Relaxed structures: Fm-3m Al(111) on I4/mcm Ta5Ge3(101)

8 cells of Al(111) on 1 of Ta5Ge3(101), with [21-3] along [1-1-1]; the film is strained by +3.4% and +0.6% in the plane and −1.4% along its normal. The learned potential PET-MAD placed the film on the substrate, for up to three pairs of terminations. DFT then relaxed up to 6 Å on each side of the interface, with the rest of the substrate held and the rest of the film rigid, and the same atoms of each slab alone.

The interface (Al48Ge18Ta30), relaxed in r2SCAN+rVV10:
96
Lattice="7.5759 0 0 0.8725 7.5255 0 0 0 40.32" pbc="T T F"
Ta 7.163 3.506 7.415
Ge 4.681 4.25 7.372
Ge 3.163 0.595 7.497
Ta 0.526 0.767 7.688
Ge 1.169 5.558 7.7
Ta 6.257 6.411 7.842
Ta 2.31 3.112 8.136
Ta 5.314 1.737 8.609
Ta 3.375 5.975 9.154
Ge 7.685 2.306 9.811
Ta 6.348 4.605 9.886
Ta 8.169 7.21 9.949
Ge 3.99 3.524 10.047
Ta 2.521 1.191 10.238
Ge 5.48 7.088 10.47
Ta 1.528 4.317 10.838
Ta 5.488 1.855 11.575
Ge 2.373 6.611 11.922
Ta 4.485 5.004 12.227
Ge 3.054 2.72 12.35
Ta 7.278 6.483 12.35
Ta 0.621 1.561 12.473
Ge 6.842 3.845 12.732
Ta 3.613 0.206 13.153
Ta 1.622 4.457 13.838
Ge 5.969 0.818 14.258
Ta 4.614 3.102 14.518
Ge 2.181 1.943 14.64
Ta 6.405 5.706 14.64
Ta 1.636 7.194 14.769
Ge 3.751 5.585 15.009
Ta 7.34 2.776 15.443
Ta 3.752 0.345 16.107
Ge 0.596 5.05 16.532
Ta 2.774 3.474 16.784
Ta 6.505 0.036 17.048
Ge 1.312 1.197 16.956
Ta 5.503 4.925 16.987
Ge 5.152 2.327 17.222
Ta 2.702 6.227 17.626
Ta 7.517 2.904 18.437
Ge 4.943 6.768 18.779
Ta 2.812 1.643 19.116
Ta 7.347 5.707 19.249
Ta 4.671 3.964 19.379
Ge 2.063 4.293 19.373
Ge 0.533 0.327 19.461
Ta 5.629 1.14 19.64
Al 6.605 3.747 21.3
Al 5.875 6.604 21.533
Al 2.303 0.19 21.608
Al 1.607 2.858 21.573
Al 4.266 2.199 21.657
Al 3.669 4.942 21.74
Al 1.007 5.765 21.718
Al 7.075 1.042 21.893
Al 3.868 0.461 23.882
Al 5.927 2.398 23.943
Al 3.201 3.288 23.903
Al 8.05 4.177 23.862
Al 5.38 5.166 23.894
Al 1.152 1.378 23.95
Al 2.599 6.109 23.961
Al 7.454 6.992 23.953
Al 5.488 0.767 26.168
Al 2.756 1.708 26.168
Al 7.6 2.649 26.168
Al 4.868 3.589 26.168
Al 2.136 4.53 26.168
Al 6.98 5.471 26.168
Al 4.248 6.411 26.168
Al 1.516 7.352 26.168
Al 2.258 0.14 28.433
Al 7.102 1.081 28.433
Al 4.37 2.022 28.433
Al 1.638 2.962 28.433
Al 6.482 3.903 28.433
Al 3.75 4.844 28.433
Al 1.019 5.784 28.433
Al 5.863 6.725 28.433
Al 3.89 0.439 30.692
Al 1.158 1.379 30.692
Al 6.002 2.32 30.692
Al 3.27 3.261 30.692
Al 0.538 4.202 30.692
Al 5.382 5.142 30.692
Al 2.651 6.083 30.692
Al 7.495 7.024 30.692
Al 5.513 0.745 32.983
Al 2.781 1.686 32.983
Al 7.625 2.626 32.983
Al 4.893 3.567 32.983
Al 2.161 4.508 32.983
Al 7.005 5.448 32.983
Al 4.273 6.389 32.983
Al 1.541 7.33 32.983

The strained slab of Fm-3m Al(111) alone (Al48), relaxed in r2SCAN+rVV10:
48
Lattice="7.5759 0 0 0.8725 7.5255 0 0 0 25.6" pbc="T T F"
Al 2.253 0.142 7.18
Al 7.097 1.083 7.18
Al 4.365 2.024 7.18
Al 1.633 2.964 7.18
Al 6.477 3.905 7.18
Al 3.745 4.846 7.18
Al 1.013 5.786 7.18
Al 5.857 6.727 7.18
Al 3.875 0.447 9.425
Al 1.143 1.388 9.425
Al 5.987 2.329 9.425
Al 3.255 3.269 9.425
Al 0.523 4.21 9.425
Al 5.367 5.151 9.425
Al 2.635 6.091 9.425
Al 7.479 7.032 9.425
Al 5.483 0.77 11.667
Al 2.751 1.71 11.667
Al 7.595 2.651 11.667
Al 4.863 3.592 11.667
Al 2.131 4.532 11.667
Al 6.975 5.473 11.667
Al 4.243 6.414 11.667
Al 1.511 7.354 11.667
Al 2.253 0.142 13.931
Al 7.097 1.083 13.931
Al 4.366 2.024 13.931
Al 1.634 2.965 13.931
Al 6.478 3.905 13.931
Al 3.746 4.846 13.931
Al 1.014 5.787 13.931
Al 5.858 6.727 13.931
Al 3.885 0.441 16.191
Al 1.153 1.382 16.191
Al 5.997 2.323 16.191
Al 3.266 3.263 16.191
Al 0.534 4.204 16.191
Al 5.378 5.145 16.191
Al 2.646 6.085 16.191
Al 7.49 7.026 16.191
Al 5.508 0.747 18.482
Al 2.776 1.688 18.482
Al 7.62 2.629 18.482
Al 4.888 3.569 18.482
Al 2.156 4.51 18.482
Al 7 5.451 18.482
Al 4.269 6.391 18.482
Al 1.537 7.332 18.482

The interface (Al48Ge18Ta30), relaxed in r2SCAN+rVV10:
96
Lattice="7.5759 0 0 0.8725 7.5255 0 0 0 40.32" pbc="T T F"
Ge 3.168 0.622 7.242
Ge 4.812 4.164 7.448
Ta 0.569 0.57 7.555
Ta 6.141 6.508 7.65
Ge 0.971 5.353 7.809
Ta 2.313 3.03 7.933
Ta 5.354 1.666 8.42
Ta 3.363 6.031 8.892
Ge 7.702 2.324 9.538
Ta 6.409 4.652 9.717
Ge 4.01 3.542 9.845
Ta 8.183 7.232 9.808
Ta 2.557 1.222 10.025
Ge 5.467 7.077 10.281
Ta 1.547 4.332 10.587
Ta 5.487 1.854 11.355
Ge 2.388 6.609 11.74
Ta 4.496 5.013 12.012
Ge 3.061 2.738 12.144
Ta 7.31 6.481 12.14
Ta 0.621 1.561 12.262
Ge 6.842 3.845 12.521
Ta 3.613 0.206 12.942
Ta 1.622 4.457 13.626
Ge 5.969 0.818 14.047
Ta 4.614 3.102 14.306
Ge 2.181 1.943 14.429
Ta 6.405 5.706 14.429
Ta 1.622 7.185 14.552
Ge 3.747 5.579 14.826
Ta 7.344 2.776 15.233
Ta 3.749 0.344 15.912
Ge 0.601 5.07 16.305
Ta 2.753 3.466 16.533
Ta 6.499 0.034 16.846
Ge 1.341 1.174 16.779
Ta 5.515 4.921 16.793
Ge 5.099 2.337 17.043
Ta 2.691 6.206 17.47
Ta 7.454 2.946 18.121
Ge 5.033 6.765 18.57
Ta 2.895 1.563 19.028
Ge 1.993 4.101 19.047
Ta 7.451 5.771 19.086
Ge 0.49 0.486 19.246
Ta 4.616 4.038 19.267
Ta 5.665 1.248 19.474
Ta 2.85 6.203 20.354
Al 6.792 3.644 20.897
Al 5.538 7.001 21.275
Al 4.461 2.225 21.607
Al 1.995 3.595 21.599
Al 2.202 0.906 21.758
Al 8.069 5.931 21.789
Al 7.064 1.179 21.861
Al 4.454 4.759 21.919
Al 2.713 6.301 23.488
Al 3.963 0.744 23.93
Al 6.041 2.709 23.906
Al 1.176 1.698 24.018
Al 3.35 3.52 24.01
Al 0.626 4.443 23.989
Al 5.582 5.527 24.032
Al 7.595 7.323 24.043
Al 0.763 0.121 26.216
Al 5.607 1.061 26.216
Al 2.875 2.002 26.216
Al 7.719 2.943 26.216
Al 4.987 3.883 26.216
Al 2.255 4.824 26.216
Al 7.099 5.765 26.216
Al 4.367 6.705 26.216
Al 2.377 0.434 28.48
Al 7.221 1.375 28.48
Al 4.49 2.316 28.48
Al 1.758 3.256 28.48
Al 6.602 4.197 28.48
Al 3.87 5.138 28.48
Al 1.138 6.078 28.48
Al 5.982 7.019 28.48
Al 4.009 0.733 30.74
Al 1.277 1.674 30.74
Al 6.122 2.614 30.74
Al 3.39 3.555 30.74
Al 0.658 4.496 30.74
Al 5.502 5.436 30.74
Al 2.77 6.377 30.74
Al 7.614 7.318 30.74
Al 0.788 0.098 33.031
Al 5.632 1.039 33.031
Al 2.9 1.98 33.031
Al 7.744 2.92 33.031
Al 5.012 3.861 33.031
Al 2.28 4.802 33.031
Al 7.124 5.742 33.031
Al 4.393 6.683 33.031

The interface (Al48Ge18Ta30), relaxed in r2SCAN+rVV10:
96
Lattice="7.5759 0 0 0.8725 7.5255 0 0 0 40.32" pbc="T T F"
Ta 3.309 5.873 7.111
Ge 4.755 3.852 7.51
Ge 3.346 0.684 7.604
Ta 7.198 3.397 7.886
Ta 0.748 0.693 8.212
Ta 6.06 6.332 8.273
Ta 2.396 3.045 8.55
Ge 1.056 5.489 8.491
Ta 5.337 1.665 9.07
Ta 3.461 5.962 9.724
Ge 7.689 2.296 10.281
Ta 6.361 4.606 10.385
Ge 4.022 3.493 10.495
Ta 8.175 7.228 10.48
Ta 2.527 1.202 10.717
Ge 5.517 7.12 10.932
Ta 1.523 4.329 11.261
Ta 5.494 1.858 12.071
Ge 2.372 6.612 12.439
Ta 4.485 5.004 12.698
Ge 3.054 2.72 12.821
Ta 7.278 6.483 12.821
Ta 0.621 1.561 12.944
Ge 6.842 3.845 13.203
Ta 3.613 0.206 13.624
Ta 1.622 4.457 14.308
Ge 5.969 0.818 14.729
Ta 4.603 3.09 14.989
Ge 2.167 1.921 15.105
Ta 6.402 5.697 15.137
Ta 1.62 7.17 15.231
Ge 3.741 5.568 15.507
Ta 7.333 2.784 15.942
Ta 3.752 0.32 16.595
Ge 0.634 5.066 17.004
Ta 2.751 3.438 17.227
Ge 1.306 1.144 17.411
Ta 6.471 0.003 17.486
Ta 5.505 4.888 17.454
Ge 5.077 2.267 17.823
Ta 2.768 6.193 18.207
Ta 7.416 2.869 18.81
Ge 5.168 6.909 19.215
Ta 2.75 1.512 19.595
Ge 1.991 4.112 19.736
Ge 0.256 0.387 19.777
Ta 4.631 4.103 19.797
Ta 7.394 5.612 19.806
Al 2.974 6.28 21.187
Al 6.211 2.65 21.619
Al 4.095 0.672 21.859
Al 1.274 1.598 21.949
Al 3.386 3.352 21.993
Al 5.588 5.418 21.975
Al 7.627 7.259 22.038
Al 0.745 4.482 22.105
Al 0.859 0.015 24.128
Al 4.434 6.637 24.12
Al 5.66 1.028 24.159
Al 2.958 1.898 24.211
Al 7.776 2.857 24.167
Al 5.106 3.79 24.172
Al 2.392 4.764 24.16
Al 7.158 5.699 24.268
Al 2.461 0.356 26.431
Al 7.305 1.297 26.431
Al 4.573 2.237 26.431
Al 1.841 3.178 26.431
Al 6.686 4.119 26.431
Al 3.954 5.059 26.431
Al 1.222 6 26.431
Al 6.066 6.941 26.431
Al 4.076 0.67 28.696
Al 1.344 1.61 28.696
Al 6.188 2.551 28.696
Al 3.456 3.492 28.696
Al 0.724 4.432 28.696
Al 5.568 5.373 28.696
Al 2.836 6.314 28.696
Al 7.68 7.254 28.696
Al 0.864 0.028 30.956
Al 5.708 0.968 30.956
Al 2.976 1.909 30.956
Al 7.82 2.85 30.956
Al 5.088 3.79 30.956
Al 2.356 4.731 30.956
Al 7.2 5.672 30.956
Al 4.468 6.612 30.956
Al 2.486 0.334 33.246
Al 7.33 1.274 33.246
Al 4.599 2.215 33.246
Al 1.867 3.156 33.246
Al 6.711 4.096 33.246
Al 3.979 5.037 33.246
Al 1.247 5.978 33.246
Al 6.091 6.918 33.246
